Relaxed structures from a DFT study of the aqueous equilibrium [Ce(H3SiO4)(H2O)7]²⁺ ⇌ [Ce(H3SiO4)(OH)(H2O)6]⁺ + H⁺; ligand, in any protonation state: silicate

They can include metastable forms and fragments. Learned potentials proposed many of the starting structures.

A dissolved species (1 Ce, 16 H, 11 O and 1 Si atoms, charge +1, doublet), relaxed in B3LYP-D4 in a continuum of water:
29
pbc="F F F"
Ce 0.236 -0.117 -0.385
O -0.746 0.607 1.577
Si -2.087 0.341 2.4
O -3.038 1.681 2.635
O -3.062 -0.729 1.621
O -1.788 -0.187 3.95
O 2.615 0.063 -1.635
O 1.041 -2.633 -0.549
O 1.47 2.205 0.068
O -1.133 1.814 -1.526
O 0.135 -0.746 -3.001
O 1.986 -0.772 1.503
O -1.78 -1.246 -0.588
H -2.669 2.385 3.188
H -2.657 -1.017 0.737
H -1.105 -0.867 4.046
H 2.898 -0.757 -2.069
H 3.351 0.304 -1.051
H 1.994 -2.796 -0.477
H 0.772 -3.065 -1.375
H 0.917 2.869 0.508
H 1.853 2.661 -0.698
H -1.626 1.565 -2.323
H -0.6 2.582 -1.786
H 0.652 -0.178 -3.594
H -0.762 -0.743 -3.371
H 2.22 -0.031 2.084
H 2.834 -1.138 1.206
H -1.921 -2.057 -1.094

A dissolved species (1 Ce, 14 H, 10 O and 1 Si atoms, charge +1, doublet), relaxed in B3LYP-D4 in a continuum of water:
26
pbc="F F F"
Ce 0.149 -0.094 0.277
O -0.81 0.603 -3.866
Si -0.255 -0.451 -2.698
O 1.015 0.146 -1.887
O -1.314 -0.802 -1.533
O 0.066 -1.827 -3.577
O 1.779 1.986 0.575
O -2.314 -0.913 0.923
O -1.319 2.035 0.139
O 2.522 -0.868 1.126
O 0.255 -2.683 0.62
O 0.064 0.371 2.896
H -0.91 1.525 -3.588
H 0.605 -1.722 -4.375
H 1.568 2.579 1.314
H 1.805 2.56 -0.207
H -2.915 -0.2 1.188
H -2.397 -0.978 -0.057
H -1.176 2.733 0.796
H -2.279 1.896 0.111
H 3.049 -0.075 1.316
H 2.564 -1.403 1.934
H 0.753 -3.007 1.388
H -0.618 -3.101 0.686
H -0.713 0.857 3.218
H 0.826 0.832 3.281

A dissolved species (1 Ce, 12 H, 9 O and 1 Si atoms, charge +1, doublet), relaxed in B3LYP-D4 in a continuum of water:
23
pbc="F F F"
Ce 0.006 -0.273 -0.156
O -0.788 2.391 3.076
Si 0.328 1.437 2.283
O 1.687 1.617 3.225
O 0.507 1.857 0.728
O -0.057 -0.131 2.194
O 0.695 -2.705 0.488
O -0.542 1.264 -2.209
O 2.397 -0.3 -1.128
O -0.684 -1.859 -2.173
O -2.548 -0.052 -0.002
H -1.614 2.559 2.599
H 1.919 2.518 3.492
H 0.704 -2.898 1.439
H 0.242 -3.459 0.077
H -0.293 2.194 -2.085
H -0.147 1.007 -3.058
H 2.621 -1.023 -1.735
H 2.691 0.511 -1.572
H -1.088 -1.419 -2.936
H 0.003 -2.434 -2.547
H -2.984 -0.447 0.77
H -3.057 -0.354 -0.771

A dissolved species (1 Ce, 12 H, 9 O and 1 Si atoms, charge +1, doublet), relaxed in B3LYP-D4 in a continuum of water:
23
pbc="F F F"
Ce 0.783 0.388 0.131
O -3.181 0.74 -1.417
Si -2.449 -0.744 -1.413
O -1.124 -0.665 -0.543
O -2.233 -1.111 -3.012
O -3.506 -1.906 -0.877
O 0.832 2.134 -1.203
O 1.668 -1.478 1.777
O 2.502 -0.939 -1.266
O 2.332 1.81 1.73
O -0.787 1.205 2.017
H -4.02 0.819 -1.896
H -1.886 -1.989 -3.225
H -3.626 -1.981 0.081
H 0.894 2.924 -1.752
H 1.187 -1.562 2.615
H 2.606 -1.457 2.025
H 3.217 -0.445 -1.699
H 2.934 -1.696 -0.839
H 2.914 1.344 2.352
H 2.893 2.479 1.307
H -0.404 1.483 2.864
H -1.546 0.645 2.245

A dissolved species (1 Ce, 16 H, 11 O and 1 Si atoms, charge +1, doublet), relaxed in B3LYP-D4 in a continuum of water:
29
pbc="F F F"
Ce 0.079 0.603 -0.232
O -1.193 -0.762 1.149
Si -0.918 -2.251 1.648
O -1.872 -2.803 2.879
O 0.649 -2.469 2.099
O -1.292 -3.251 0.362
O 1.091 1.426 2.124
O -1.522 1.247 -2.239
O -0.456 -1.549 -1.661
O 0.89 3.056 -0.821
O 1.719 0.595 -2.31
O 1.88 -0.645 0.659
O -1.621 2.388 0.736
H -1.717 -2.437 3.762
H 1.249 -1.836 1.586
H -1.058 -4.188 0.425
H 1.762 0.737 1.914
H 1.562 2.273 2.086
H -1.301 2.059 -2.722
H -1.557 0.551 -2.914
H -0.752 -2.293 -1.087
H 0.29 -1.893 -2.174
H 0.684 3.741 -0.166
H 1.83 3.175 -1.029
H 1.363 1.021 -3.106
H 2.004 -0.285 -2.603
H 2.631 -0.909 0.109
H -2.265 2.688 0.074
H -2.158 2.012 1.451

A dissolved species (1 Ce, 14 H, 10 O and 1 Si atoms, charge +1, doublet), relaxed in B3LYP-D4 in a continuum of water:
26
pbc="F F F"
Ce 0.843 -0.267 -0.525
O -2.711 -0.063 1.422
Si -2.636 0.73 -0.051
O -1.445 0.051 -0.853
O -4.127 0.699 -0.756
O -2.425 2.347 0.21
O 0.386 2.187 0.526
O -0.085 -0.697 1.93
O 0.154 -2.216 -2.137
O 2.246 -2.429 -0.007
O 2.912 0.345 1.014
O 1.878 0.809 -2.146
H 2.244 1.417 -2.798
H -3.314 0.282 2.097
H 0.838 -2.54 -2.745
H 3.176 1.277 0.955
H 0.924 2.861 0.081
H 3.201 -2.292 0.097
H 0.052 -1.606 2.24
H -1.481 2.558 0.365
H -4.53 -0.167 -0.915
H 2.16 -3.168 -0.63
H -0.597 -1.979 -2.704
H 2.748 0.193 1.958
H -1.062 -0.564 1.911
H 0.65 2.231 1.46

A dissolved species (1 Ce, 16 H, 11 O and 1 Si atoms, charge +1, doublet), relaxed in B3LYP-D4 in a continuum of water:
29
pbc="F F F"
Ce 0.448 -0.47 -0.351
O -1.706 -0.299 0.321
Si -2.359 0.967 1.09
O -1.749 2.352 0.562
O -4.027 0.942 1.066
O -1.986 0.66 2.704
O -0.664 1.493 -1.75
O -0.615 -1.66 -2.408
O 2.067 0.176 -2.313
O 0.808 1.816 0.863
O 0.34 -0.87 2.283
O 0.979 -3.002 -0.159
O 2.933 -0.584 0.55
H 2.892 -0.329 -2.394
H 1.093 -0.561 2.807
H -0.001 -1.852 -3.134
H -4.443 1.355 0.295
H 0.242 -3.61 -0.33
H -1.14 1.952 -0.994
H 3.036 -0.743 1.502
H -2.105 1.384 3.336
H -0.129 2.197 0.802
H -0.433 -0.351 2.607
H -1.333 -1.148 -2.813
H -0.03 2.143 -2.091
H 1.369 2.407 0.338
H 1.351 -3.282 0.692
H 3.481 -1.261 0.123
H 1.68 0.178 -3.203

A dissolved species (1 Ce, 12 H, 9 O and 1 Si atoms, charge +1, doublet), relaxed in B3LYP-D4 in a continuum of water:
23
pbc="F F F"
Ce 0.514 -0.549 -1.132
O -1.58 -0.264 -0.178
Si -2.213 0.602 0.988
O -1.45 0.158 2.399
O -1.917 2.201 0.661
O -3.844 0.511 1.198
O 1.172 -3.022 -0.847
O 1.026 -0.674 1.469
O 2.993 0.208 -1.344
O 0.085 -0.914 -3.26
O 0.384 2.025 -0.87
H 0.243 -0.371 1.983
H -0.379 2.297 -0.31
H 1.558 -3.482 -1.61
H 3.641 -0.448 -1.646
H -0.189 -1.121 -4.16
H -2.2 2.888 1.283
H -4.219 -0.327 1.506
H -1.674 0.607 3.229
H 1.718 -3.276 -0.086
H 1.161 2.472 -0.503
H 3.396 0.626 -0.566
H 1.773 -0.148 1.794

A dissolved species (1 Ce, 16 H, 11 O and 1 Si atoms, charge +1, doublet), relaxed in B3LYP-D4 in a continuum of water:
29
pbc="F F F"
Ce 0.663 0.145 -0.155
O -1.038 -0.614 1.347
Si -2.47 0.029 1.627
O -2.38 1.651 1.856
O -3.288 -0.516 2.954
O -3.381 -0.32 0.264
O 2.928 1.543 -0.101
O -0.055 -2.57 -0.134
O -0.093 2.165 0.674
O 0.921 1.648 -2.329
O 2.146 -0.828 1.73
O -1.468 0.003 -1.69
O 2.172 -1.171 -1.873
H -3.582 -1.439 2.949
H -4.269 0.06 0.193
H 3.737 1.023 0.033
H 2.932 2.199 0.614
H -0.585 -2.811 -0.908
H -0.687 -2.144 0.495
H 0.081 3.006 0.229
H -1.536 2.006 1.422
H 0.698 1.221 -3.171
H 1.841 1.938 -2.428
H 3.091 -0.958 1.55
H 1.843 -1.657 2.133
H -1.418 -0.725 -2.328
H -2.263 -0.182 -1.137
H 2.921 -0.692 -2.261
H 2.542 -2.01 -1.556

A dissolved species (1 Ce, 12 H, 9 O and 1 Si atoms, charge +1, doublet), relaxed in B3LYP-D4 in a continuum of water:
23
pbc="F F F"
Ce 0.122 -0.212 0.248
O -1.313 0.268 -1.594
Si -1.548 1.821 -1.199
O -1.14 2.863 -2.437
O -3.125 2.24 -0.881
O -0.669 1.993 0.148
O -1.675 -1.485 1.597
O 2.307 0.581 -0.833
O 1.781 -2.037 1.216
O -0.027 -2.195 -1.475
O 0.884 0.615 2.608
H -0.306 2.672 -2.891
H -3.716 2.334 -1.642
H -1.448 -1.741 2.505
H -2.03 -2.289 1.185
H 3.134 0.182 -0.517
H 2.471 1.538 -0.851
H 1.574 -2.961 1.006
H 1.912 -2.019 2.177
H -0.555 -1.664 -2.101
H 0.779 -2.439 -1.956
H 0.819 1.571 2.766
H 1.768 0.364 2.92

A dissolved species (1 Ce, 16 H, 11 O and 1 Si atoms, charge +1, doublet), relaxed in B3LYP-D4 in a continuum of water:
29
pbc="F F F"
Ce -0.012 -0.624 -0.273
O 0.533 2.237 2.266
Si -0.593 2.583 1.122
O -1.171 1.28 0.409
O -1.684 3.526 1.93
O 0.098 3.492 -0.106
O 0.232 -3.235 0.063
O 1.06 1.377 -1.615
O -2.45 -1.665 -0.552
O 1.578 0.008 1.321
O 2.232 -1.444 -1.455
O -0.611 -0.925 -2.825
O -1.045 -1.355 2.1
H -2.393 3.929 1.408
H 0.609 4.277 0.143
H 1.142 -3.531 0.227
H -0.285 -3.586 0.806
H 2.028 1.344 -1.663
H 0.841 2.24 -1.193
H -2.866 -1.801 0.314
H -3.073 -1.107 -1.044
H 1.027 1.391 2.006
H 2.476 0.167 0.996
H 2.862 -1.876 -0.857
H 2.098 -2.079 -2.176
H 0.091 -0.694 -3.454
H -0.908 -1.81 -3.088
H -0.335 -1.553 2.731
H -1.481 -0.567 2.462

A dissolved species (1 Ce, 14 H, 10 O and 1 Si atoms, charge +1, doublet), relaxed in B3LYP-D4 in a continuum of water:
26
pbc="F F F"
Ce -0.582 -0.49 -0.168
O 1.322 0.607 -0.913
Si 1.764 2.123 -0.679
O 0.513 3.167 -0.843
O 2.936 2.681 -1.7
O 2.29 2.322 0.904
O -0.256 -1.522 -2.545
O -2.76 -1.8 -0.958
O 0.602 -2.587 0.889
O -2.133 -1.083 1.877
O 0.391 0.582 2.025
O -1.55 1.576 -0.457
H 3.749 2.162 -1.781
H 3.163 1.966 1.13
H 0.646 -1.482 -2.901
H -0.559 -2.429 -2.71
H -2.978 -1.707 -1.899
H -3.569 -1.547 -0.487
H 0.381 -2.771 1.816
H 1.572 -2.598 0.854
H -2.429 -2.005 1.946
H -1.787 -0.86 2.756
H 0.775 -0.082 2.618
H 1.126 1.203 1.816
H -0.364 2.683 -0.706
H -2.265 1.89 0.115

A dissolved species (1 Ce, 16 H, 11 O and 1 Si atoms, charge +1, doublet), relaxed in B3LYP-D4 in a continuum of water:
29
pbc="F F F"
Ce 0.396 -0.4 -0.445
O -0.467 1.727 0.253
Si -1.976 2.126 0.593
O -3.043 1.461 -0.453
O -2.398 1.512 2.098
O -2.292 3.748 0.576
O -1.614 -0.42 -1.57
O 0.113 -2.992 -0.021
O 1.056 -1.628 -2.678
O 1.658 0.968 1.629
O -0.969 -0.892 1.749
O 2.871 -1.356 -0.196
O 1.784 1.294 -1.828
H -2.06 1.972 2.881
H -1.719 4.328 1.099
H -2.017 -1.229 -1.915
H -2.613 0.695 -0.96
H 0.326 -3.308 0.872
H 0.634 -3.551 -0.619
H 0.36 -2.182 -3.065
H 1.838 -2.2 -2.63
H 0.866 1.523 1.426
H 1.472 0.558 2.488
H -1.513 -0.124 2.034
H -1.589 -1.633 1.673
H 2.899 -2.276 0.111
H 3.391 -0.859 0.456
H 1.961 2.143 -1.392
H 2.642 0.994 -2.166

A dissolved species (1 Ce, 16 H, 11 O and 1 Si atoms, charge +1, doublet), relaxed in B3LYP-D4 in a continuum of water:
29
pbc="F F F"
Ce 0.443 -0.477 -0.348
O -1.709 -0.296 0.33
Si -2.36 0.975 1.091
O -1.755 2.357 0.549
O -4.028 0.947 1.077
O -1.979 0.683 2.706
O -0.678 1.468 -1.759
O -0.613 -1.668 -2.409
O 2.078 0.227 -2.273
O 0.801 1.817 0.852
O 0.335 -0.87 2.286
O 0.948 -3.015 -0.157
O 2.925 -0.584 0.559
H 2.884 -0.303 -2.382
H 1.093 -0.57 2.81
H 0.007 -2.054 -3.047
H -4.45 1.348 0.303
H 0.207 -3.616 -0.333
H -1.15 1.938 -1.008
H 3.037 -0.775 1.504
H -2.095 1.412 3.332
H -0.135 2.2 0.787
H -0.431 -0.341 2.61
H -1.185 -1.084 -2.932
H -0.047 2.112 -2.114
H 1.364 2.403 0.324
H 1.31 -3.297 0.698
H 3.493 -1.228 0.106
H 1.693 0.291 -3.161

A dissolved species (1 Ce, 16 H, 11 O and 1 Si atoms, charge +1, doublet), relaxed in B3LYP-D4 in a continuum of water:
29
pbc="F F F"
Ce 0.457 -0.478 -0.362
O -1.699 -0.296 0.303
Si -2.344 0.966 1.084
O -1.723 2.352 0.574
O -4.013 0.954 1.056
O -1.979 0.639 2.696
O -0.631 1.51 -1.743
O -0.606 -1.676 -2.414
O 2.062 0.138 -2.347
O 0.829 1.795 0.877
O 0.33 -0.909 2.262
O 1.024 -2.996 -0.148
O 2.944 -0.53 0.538
H 2.866 -0.396 -2.444
H 1.09 -0.626 2.793
H -0.106 -1.602 -3.243
H -4.423 1.379 0.288
H 0.346 -3.61 -0.471
H -1.107 1.965 -0.987
H 3.055 -0.483 1.501
H -2.098 1.355 3.336
H -0.105 2.183 0.818
H -0.433 -0.382 2.594
H -1.497 -1.355 -2.628
H 0.009 2.157 -2.076
H 1.395 2.388 0.36
H 1.236 -3.297 0.75
H 3.457 -1.308 0.266
H 1.664 0.164 -3.232

A dissolved species with 12 outer waters (1 Ce, 40 H, 23 O and 1 Si atoms, charge +1, doublet), relaxed in B3LYP-D4 in a continuum of water:
65
pbc="F F F"
Ce -0.025 0.551 -0.457
O -1.382 -0.946 0.67
Si -0.992 -2.341 1.34
O -2.094 -2.972 2.395
O 0.438 -2.206 2.171
O -0.828 -3.452 0.123
O 1.081 2.889 -0.17
O -1.843 1.18 -2.369
O 0.3 -1.738 -1.75
O -0.085 3.34 -2.693
O 1.233 0.99 -2.789
O 1.667 -0.32 0.857
O -1.728 2.096 0.787
H -2.262 -2.455 3.228
H 1.03 -1.507 1.723
H -0.496 -4.357 0.354
H 2.065 2.833 -0.287
H 0.951 3.234 0.75
H -1.399 1.998 -2.681
H -1.683 0.479 -3.049
H -0.071 -2.472 -1.207
H 1.272 -1.926 -1.832
H -0.002 4.213 -3.143
H 0.261 3.45 -1.781
H 0.875 1.893 -2.986
H 0.866 0.408 -3.473
H 2.477 -0.61 0.414
H -1.568 3.048 0.696
H -2.62 1.926 0.382
O 0.138 5.78 -3.958
H -0.723 6.19 -4.137
H 0.568 5.73 -4.826
O 3.802 0.475 -2.154
H 4.416 0.593 -2.896
H 2.908 0.719 -2.504
O 2.981 -2.153 -1.819
H 3.315 -2.69 -2.553
H 3.379 -1.26 -1.95
O -0.606 1.457 3.235
H -1.204 1.507 3.995
H -1.18 1.568 2.445
O 0.835 3.668 2.436
H 0.326 2.926 2.843
H 0.307 4.462 2.607
O -1.294 -1.029 -3.869
H -0.666 -1.377 -3.19
H -0.78 -0.966 -4.688
O -0.017 -5.914 0.946
H -0.625 -5.946 1.727
H -0.311 -6.632 0.365
O -2.359 -1.505 4.655
H -1.39 -1.511 4.866
H -2.784 -1.98 5.384
O -3.921 1.416 -0.621
H -4.544 2.116 -0.866
H -3.309 1.327 -1.391
O 0.366 -1.566 4.809
H 0.719 -2.314 5.314
H 0.449 -1.833 3.857
O 3.782 2.622 -0.412
H 4.22 3.373 -0.84
H 3.9 1.866 -1.036
O -1.693 -5.603 3.096
H -1.912 -4.664 2.879
H -2.534 -6.08 3.033

A dissolved species with 12 outer waters (1 Ce, 40 H, 23 O and 1 Si atoms, charge +1, doublet), relaxed in B3LYP-D4 in a continuum of water:
65
pbc="F F F"
Ce -0.274 0.245 -0.131
O -1.348 -1.264 1.385
Si -0.931 -2.745 1.831
O -1.721 -3.329 3.141
O 0.7 -2.845 2.104
O -1.28 -3.789 0.574
O 0.709 1.137 2.156
O -2.041 1.027 -2.005
O -0.952 -1.945 -1.473
O 0.506 2.699 -0.81
O 1.16 0.223 -2.366
O 1.61 -1.11 0.381
O -2.024 1.937 1.055
H -1.747 -2.753 3.948
H 1.181 -2.172 1.513
H -0.64 -4.516 0.45
H 1.388 0.516 2.458
H 1.138 2.035 2.181
H -1.533 1.552 -2.664
H -2.433 0.263 -2.495
H -1.089 -2.704 -0.86
H -0.249 -2.22 -2.11
H 0.063 3.377 -0.25
H 1.472 2.865 -0.678
H 0.812 0.874 -3.008
H 1.17 -0.657 -2.811
H 2.377 -0.582 0.648
H -2.887 2.011 0.576
H -2.206 1.542 1.934
O 3.169 3.105 -0.291
H 3.587 3.822 -0.791
H 3.483 2.259 -0.709
O 1.16 -2.394 -3.114
H 1.774 -2.79 -2.43
H 1.238 -2.922 -3.922
O -1.758 0.431 3.393
H -0.869 0.836 3.352
H -1.686 -0.253 2.663
O -4.146 2.089 -0.641
H -4.368 2.996 -0.901
H -3.458 1.791 -1.285
O 1.801 3.611 2.122
H 2.357 3.503 1.321
H 0.977 4.034 1.799
O 1.313 -5.075 0.589
H 1.281 -4.397 1.303
H 1.694 -5.868 0.993
O 2.617 -3.124 -1.031
H 2.261 -2.352 -0.493
H 2.258 -3.913 -0.574
O -1.839 -1.594 5.243
H -1.783 -0.769 4.696
H -1.037 -1.593 5.788
O 3.72 0.735 -1.458
H 4.317 0.779 -2.22
H 2.829 0.538 -1.837
O -0.158 2.449 -3.413
H 0.12 2.79 -2.528
H -0.138 3.197 -4.027
O -3.091 -1.28 -3.009
H -2.912 -1.507 -3.934
H -2.351 -1.686 -2.493
O -0.709 4.294 1.078
H -1.266 5.068 0.909
H -1.319 3.519 1.178

A dissolved species with 12 outer waters (1 Ce, 42 H, 24 O and 1 Si atoms, charge +1, doublet), relaxed in B3LYP-D4 in a continuum of water:
68
pbc="F F F"
Ce -0.229 0.091 -0.23
O -1.313 -1.329 1.271
Si -0.882 -2.763 1.834
O -1.667 -3.235 3.191
O 0.742 -2.822 2.123
O -1.251 -3.863 0.633
O 0.774 0.897 2.118
O -2.457 0.662 -1.528
O -0.821 -2.153 -1.563
O 0.944 2.426 -0.75
O 0.973 0.048 -2.67
O 1.752 -1.146 0.168
O -1.726 2.086 0.964
H -1.995 -2.504 3.782
H 1.232 -2.247 1.476
H -0.842 -4.741 0.669
H 1.711 0.586 2.214
H 0.809 1.877 2.133
H -2.221 1.551 -1.879
H -2.54 0.083 -2.326
H -1.036 -2.871 -0.929
H -0.079 -2.487 -2.115
H 0.942 2.989 0.052
H 1.865 2.084 -0.87
H 0.452 0.483 -3.392
H 1.806 0.543 -2.587
H 2.113 -1.88 -0.364
H -2.311 2.492 0.307
H -2.322 1.529 1.532
O 3.218 0.93 -1.043
H 3.941 1.193 -0.435
H 2.788 0.157 -0.598
O -2.335 -1.021 -3.675
H -1.795 -1.565 -3.064
H -1.708 -0.404 -4.105
O 2.946 -3.413 -1.227
H 2.464 -3.189 -2.057
H 3.874 -3.209 -1.414
O -2.536 -1.11 4.631
H -3.007 -0.635 3.914
H -1.675 -0.627 4.696
O 1.322 -2.563 -3.245
H 1.215 -2.8 -4.178
H 1.299 -1.574 -3.196
O 5.099 1.531 0.954
H 5.125 2.436 1.303
H 6.028 1.269 0.861
O -1.187 2.933 -2.47
H -1.43 3.869 -2.506
H -0.381 2.876 -1.906
O -3.226 0.217 2.241
H -3.931 0.207 1.556
H -2.54 -0.423 1.891
O 3.234 -0.258 2.182
H 2.8 -0.687 1.389
H 3.915 0.339 1.811
O 0.377 3.604 1.696
H -0.544 3.274 1.567
H 0.322 4.418 2.217
O -0.091 0.132 4.64
H 0.171 0.418 3.732
H -0.028 0.932 5.183
O -4.786 0.267 -0.072
H -3.997 0.475 -0.626
H -5.382 1.021 -0.189
O -0.693 1.153 -4.486
H -0.925 1.926 -3.917
H -0.364 1.515 -5.322

A dissolved species with 12 outer waters (1 Ce, 42 H, 24 O and 1 Si atoms, charge +1, doublet), relaxed in B3LYP-D4 in a continuum of water:
68
pbc="F F F"
Ce -0.515 1.106 -0.459
O -1.679 -0.466 0.846
Si -1.193 -1.904 1.349
O -2.019 -2.543 2.615
O 0.409 -1.8 1.801
O -1.356 -2.953 0.084
O 0.02 2.001 2.019
O -1.975 1.778 -2.568
O -0.474 -1.165 -1.855
O 0.42 3.591 -0.601
O 1.2 1.351 -2.526
O 1.462 0.051 0.303
O -2.92 1.903 0.63
H -2.055 -1.989 3.435
H 0.898 -1.091 1.247
H -0.871 -3.821 0.065
H 0.819 2.548 1.965
H -0.694 2.613 2.325
H -1.471 2.527 -2.964
H -1.942 1.04 -3.229
H -0.872 -1.883 -1.308
H 0.478 -1.424 -1.943
H 0.125 4.261 0.07
H 1.367 3.394 -0.425
H 0.877 2.127 -3.025
H 1.995 1.671 -2.059
H 1.839 -0.509 -0.4
H -3.601 2.002 -0.081
H -2.923 0.964 0.913
O 2.845 2.271 -0.322
H 3.708 2.392 0.101
H 2.454 1.429 0.05
O -0.003 -5.267 -0.089
H 0.912 -4.957 -0.31
H -0.295 -5.777 -0.86
O -0.477 5.388 1.222
H -1.148 4.872 1.726
H -0.967 6.117 0.812
O -1.964 -0.906 4.811
H -1.105 -0.467 4.583
H -2.633 -0.208 4.735
O 2.156 -1.84 -1.801
H 2.73 -1.817 -2.58
H 2.32 -2.713 -1.358
O 2.465 -4.171 -0.456
H 3.212 -4.76 -0.713
H 2.575 -3.978 0.509
O -0.17 3.721 -3.246
H -0.144 4.558 -3.731
H 0.059 3.921 -2.305
O 2.364 -3.619 2.21
H 1.625 -2.962 2.122
H 3.093 -3.125 2.613
O -4.485 2.161 -1.58
H -3.632 2.102 -2.077
H -4.824 3.052 -1.755
O 0.466 0.02 3.954
H 0.316 0.781 3.348
H 0.568 -0.73 3.329
O -1.824 -0.46 -4.098
H -1.281 -0.844 -3.365
H -1.228 -0.411 -4.861
O -2.121 3.617 2.511
H -2.613 3.037 1.874
H -2.639 3.648 3.329
O 4.529 -5.857 -1.213
H 5.395 -5.42 -1.223
H 4.411 -6.181 -2.12
